Relaxed structures: Fdd2 Sr3As4(110) on Fm-3m NaBr(100)

1 cell of Sr3As4(110) on 4 of NaBr(100), with [001] along [001]; the film is strained by +1.3% and −1.6% in the plane and +0.3% along its normal. The learned potential PET-MAD placed the film on the substrate, for up to three pairs of terminations. DFT then relaxed up to 6 Å on each side of the interface, with the rest of the substrate held and the rest of the film rigid, and the same atoms of each slab alone.

The interface (32 As, 28 Br, 28 Na and 24 Sr atoms), relaxed in r2SCAN+rVV10:
112
Lattice="4.165 4.165 0 -8.3299 8.3299 0 0 0 56" pbc="T T F"
Br -2.081 6.242 6.686
Br 2.084 6.242 6.686
Br -6.246 10.407 6.686
Br -2.081 10.407 6.686
Na -4.162 4.162 6.815
Na 0.003 4.162 6.815
Na -8.327 8.327 6.815
Na -4.162 8.327 6.815
Na -2.074 2.085 9.676
Br 0 4.162 9.714
Na -6.239 6.25 9.676
Na -2.074 6.25 9.676
Br -4.165 8.327 9.714
Br 0 8.327 9.714
Na -6.239 10.415 9.676
Br -4.165 12.492 9.714
Na 0 0 12.646
Br -2.083 2.083 12.646
Br 2.083 2.083 12.646
Na -4.165 4.165 12.646
Na 0 4.165 12.646
Br -6.247 6.247 12.646
Br -2.083 6.247 12.646
Na -4.165 8.33 12.646
Br 0 0 15.591
Na -2.082 2.082 15.591
Na 2.083 2.083 15.591
Br -4.165 4.165 15.591
Br 0 4.165 15.591
Na -6.247 6.247 15.591
Na -2.083 6.247 15.591
Br -4.165 8.33 15.591
Na 0 0 18.537
Br -2.082 2.082 18.537
Br 2.083 2.083 18.537
Na -4.165 4.165 18.537
Na 0 4.165 18.537
Br -6.247 6.247 18.537
Br -2.083 6.247 18.537
Na -4.165 8.33 18.537
Na -2.1 2.134 21.372
Na 1.941 2.055 21.448
Br -4.233 8.328 21.422
Na -2.081 10.354 21.394
Br 4.025 4.127 21.516
Br -4.081 4.191 21.522
Br -0.024 4.224 21.592
Na -2.041 6.318 21.551
Br -2.157 10.281 24.193
Na -4.317 8.391 24.265
Br 1.535 2.031 24.358
Na -4.236 12.073 24.462
Br -1.707 6.458 24.628
Na 0.089 4.381 25.098
Na -4.09 4.969 25.442
Br 2.563 4.736 26.652
As -5.038 7.953 26.932
Sr 1.254 1.801 27.597
Sr -2.124 7.146 27.691
As -0.999 4.184 28.271
As -3.466 4.423 28.347
As -4.069 9.495 28.521
Sr 1.564 5.799 29.476
Sr -5.709 6.793 29.602
As 0.257 0.692 30.375
As 0.074 3.16 30.368
As -3.031 8.282 30.511
Sr -2.278 5.225 31.299
Sr -5.344 10.382 31.401
As 0.411 6.762 32.388
As -4.404 7.377 32.359
Sr -0.772 1.64 33.24
Sr -1.776 8.913 33.294
As 1.974 3.1 34.215
As -2.889 4.005 34.219
As -3.887 11.248 34.165
Sr -0.211 5.468 35.18
Sr -5.418 8.595 35.176
As -1.686 2.806 36.135
As -2.579 7.688 36.144
As -2.771 10.147 36.196
Sr 3.228 3.911 37.06
Sr -4.03 4.927 37.116
As 1.071 6.103 37.973
As -6.598 9.606 38.122
Sr -0.454 3.427 39.029
Sr -3.616 8.649 38.975
As -2.566 5.761 39.899
As -5.035 5.944 39.949
As 2.597 2.684 39.953
Sr 0.068 7.273 40.91
Sr -7.22 8.312 40.914
As -1.258 2.202 41.878
As -1.45 4.66 41.93
As -4.53 9.815 41.869
Sr -3.781 6.755 42.794
Sr 1.456 3.606 42.85
As -5.937 8.947 43.707
As -1.111 8.285 43.856
Sr -2.32 3.201 44.691
Sr -3.299 10.424 44.766
As -4.381 5.566 45.648
As 2.939 4.46 45.66
As 0.445 4.567 45.8
Sr 1.482 1.701 46.492
Sr -1.728 7.088 46.66
As -3.097 4.48 47.58
As -4.093 9.294 47.679
As -4.438 11.751 47.799
Sr 1.587 5.651 48.38
Sr -5.534 6.427 48.508
As -0.342 7.794 49.365

The strained slab of Fdd2 Sr3As4(110) alone (32 As and 24 Sr atoms), relaxed in r2SCAN+rVV10:
56
Lattice="4.165 4.165 0 -8.3299 8.3299 0 0 0 35.84" pbc="T T F"
As -4.98 8.211 6.615
Sr -2.166 7.208 7.443
Sr 1.242 1.812 7.574
As -1.012 4.121 8.15
As -3.458 4.494 8.271
As -4.084 9.63 8.346
Sr -5.643 6.843 9.331
Sr 1.455 5.896 9.451
As 0.145 0.689 10.154
As 0.05 3.18 10.29
As -3.043 8.363 10.327
Sr -2.318 5.291 11.177
Sr -5.368 10.396 11.266
As 0.371 6.809 12.249
As -4.438 7.429 12.176
Sr -0.812 1.687 13.102
Sr -1.816 8.96 13.156
As -3.927 11.295 14.026
As 1.934 3.147 14.076
As -2.929 4.052 14.08
Sr -0.251 5.515 15.041
Sr -5.458 8.642 15.037
As -1.726 2.853 15.996
As -2.619 7.735 16.005
As -2.811 10.194 16.057
Sr 3.188 3.958 16.922
Sr -4.07 4.974 16.977
As 1.031 6.15 17.834
As -6.638 9.653 17.983
Sr -3.656 8.696 18.836
Sr -0.494 3.474 18.89
As 2.557 2.731 19.814
As -2.606 5.808 19.76
As -5.075 5.99 19.81
Sr 0.028 7.32 20.771
Sr -7.26 8.359 20.776
As -1.298 2.249 21.739
As -4.57 9.862 21.73
As -1.49 4.707 21.792
Sr 1.416 3.653 22.711
Sr -3.821 6.802 22.656
As -5.977 8.994 23.569
As -1.151 8.332 23.717
Sr -2.36 3.248 24.553
Sr -3.339 10.471 24.628
As 2.899 4.506 25.522
As -4.421 5.613 25.51
As 0.405 4.614 25.661
Sr 1.442 1.748 26.353
Sr -1.768 7.135 26.521
As -3.137 4.527 27.442
As -4.133 9.341 27.54
As -4.478 11.797 27.661
Sr 1.547 5.698 28.241
Sr -5.574 6.474 28.369
As -0.382 7.841 29.226
